Relaxed surfaces of Ho5S7 (C2/m)

Miller indices refer to the conventional cell with roughly a = 12.7 Å, b = 3.8 Å, c = 11.5 Å, beta = 104.6°. A slab's termination, or an adsorbate's site, needn't be the most stable one. Unless it was free, the lattice is the bulk crystal's, which may come from another functional.

A (001) slab (5 Ho and 7 S atoms), relaxed in r2SCAN with the first 4 atoms held:
12
Lattice="3.7759 0 0 -1.8879 6.3732 0 0 0 24.957" pbc="T T F"
S 1.888 1.876 10.642
Ho 0 3.278 12.161
S 1.888 5.219 12.466
S 1.888 2.044 14.005
S 0 1.265 7.553
Ho 1.888 2.926 8.282
S 0 4.595 9.272
Ho 0 0.014 9.966
Ho 0 0.212 14.869
S 0 4.935 15.786
Ho 1.888 3.14 16.414
S 0 1.524 17.196

A (101) slab (15 Ho and 21 S atoms), relaxed in r2SCAN with the first 12 atoms held:
36
Lattice="3.7759 0 0 0 19.2221 0 0 0 25.85" pbc="T T F"
S 1.888 18.028 11.369
S 0 2.332 11.642
S 0 5.811 12.231
Ho 1.888 7.756 12.68
Ho 1.888 15.487 12.833
Ho 0 0 12.925
S 0 9.611 12.925
Ho 1.888 3.735 13.017
Ho 1.888 11.466 13.17
S 0 13.412 13.618
S 0 16.89 14.208
S 1.888 1.194 14.481
S 0 12.384 7.923
S 1.888 16.419 7.859
S 1.888 0.7 8.562
S 1.888 4.505 8.912
Ho 1.888 14.018 8.93
Ho 0 2.498 9.038
Ho 0 17.673 9.223
Ho 0 6.304 9.625
S 1.888 8.33 9.707
Ho 0 10.467 9.743
S 1.888 12 10.723
S 0 15.196 10.725
S 0 4.026 15.125
S 1.888 7.222 15.127
Ho 0 8.755 16.107
S 1.888 10.893 16.143
Ho 0 12.919 16.225
Ho 0 1.549 16.627
Ho 0 16.724 16.812
Ho 1.888 5.205 16.92
S 1.888 14.717 16.938
S 1.888 18.523 17.288
S 0 6.839 17.927
S 1.888 2.803 17.991

A (31-1) slab (20 Ho and 28 S atoms), relaxed in r2SCAN:
48
Lattice="8.5262 0 0 3.8452 11.1919 0 0 0 25.6912" pbc="T T F"
S 5.2 2.542 7.439
Ho 2.614 2.558 8.28
S 8.794 0.845 8.416
S 8.735 4.151 8.374
Ho 6.111 4.795 8.514
S 3.479 5.4 8.516
Ho 6.105 0.384 8.705
S 7.303 11.055 8.82
S 6.952 7.377 8.927
Ho 9.628 6.633 8.985
S 10.859 9.086 9.293
Ho 5.038 9.656 9.48
Ho 8.447 2.494 10.686
S 2.612 2.811 10.831
S 6.236 4.341 11.108
Ho 3.639 5.218 11.237
S 6.197 1.007 11.251
Ho 3.549 0.419 11.474
S 9.723 6.174 11.49
Ho 7.173 6.931 11.655
S 4.723 11.085 11.668
S 4.569 7.755 11.76
Ho 10.966 9.564 12.132
S 8.269 9.275 12.328
S 8.614 3.041 13.363
Ho 5.916 2.752 13.559
S 3.788 4.561 13.931
S 3.634 1.231 14.023
Ho 9.71 5.385 14.036
Ho 0.963 0.705 14.217
S 7.159 6.142 14.201
S 6.84 0.117 14.44
Ho 4.717 7.098 14.454
S 10.646 7.975 14.583
S 5.744 9.505 14.86
Ho 8.436 9.822 15.005
Ho 3.318 2.66 16.211
S 6.023 3.23 16.398
Ho 7.254 5.683 16.707
S 9.931 4.939 16.764
S 1.053 1.261 16.871
Ho 6.933 0.74 16.987
S 4.877 6.916 17.176
Ho 10.772 7.521 17.178
S 4.244 0.279 17.275
S 8.148 8.165 17.318
Ho 5.743 9.758 17.411
S 11.683 9.774 18.252

A (20-3) slab (30 Ho and 42 S atoms), relaxed in r2SCAN with the first 26 atoms held:
72
Lattice="7.5517 0 0 1.8879 19.6804 0 0 0 26.1785" pbc="T T F"
S 1.888 16.395 11.283
S 5.664 16.395 11.283
S 3.776 13.096 11.561
S 7.552 13.096 11.561
S 1.888 9.588 12.106
S 5.664 9.588 12.106
S 1.888 5.8 12.499
S 5.664 5.8 12.499
Ho 3.776 15.531 12.942
Ho 7.552 15.531 12.942
Ho 3.776 7.816 12.955
Ho 7.552 7.816 12.955
Ho 3.776 3.93 13.089
Ho 7.552 3.93 13.089
Ho 3.776 0.043 13.223
Ho 7.552 0.043 13.223
Ho 1.888 12.009 13.236
Ho 5.664 12.009 13.236
S 1.888 2.059 13.68
S 5.664 2.059 13.68
S 3.776 17.952 14.072
S 7.552 17.952 14.072
S 1.888 14.444 14.617
S 5.664 14.444 14.617
S 3.776 11.145 14.896
S 7.552 11.145 14.896
S 5.664 2.575 8.125
S 1.88 18.453 8.083
S 5.672 18.453 8.083
S 7.551 14.679 8.334
S 3.776 14.724 8.383
S 3.768 11.062 8.849
S 7.56 11.055 8.851
Ho 3.922 0.997 9.413
Ho 7.405 0.997 9.413
Ho 1.894 13.188 9.442
Ho 5.657 13.191 9.442
Ho 7.552 17.102 9.368
Ho 3.776 17.189 9.414
S 3.832 7.253 9.545
S 7.496 7.253 9.548
Ho 1.888 9.265 9.521
Ho 5.664 9.288 9.517
Ho 5.664 4.917 9.732
Ho 1.888 5.473 9.976
S 3.573 3.492 10.477
S 7.755 3.492 10.477
S 1.888 0.049 11.049
S 7.552 19.645 11.107
S 1.888 7.81 15.13
S 5.664 7.895 15.071
S 3.573 4.367 15.701
S 7.754 4.367 15.701
Ho 1.888 2.386 16.202
Ho 5.664 2.943 16.446
S 3.832 0.606 16.631
S 7.496 0.606 16.634
Ho 7.558 14.348 16.736
Ho 3.77 14.352 16.736
Ho 3.776 18.275 16.658
Ho 7.551 18.251 16.662
Ho 3.922 6.863 16.766
Ho 7.405 6.863 16.765
Ho 1.888 10.35 16.765
Ho 5.664 10.437 16.81
S 1.895 16.478 17.33
S 5.656 16.485 17.327
S 1.888 12.815 17.795
S 5.664 12.861 17.844
S 5.664 5.285 18.053
S 3.783 9.087 18.095
S 7.544 9.087 18.095
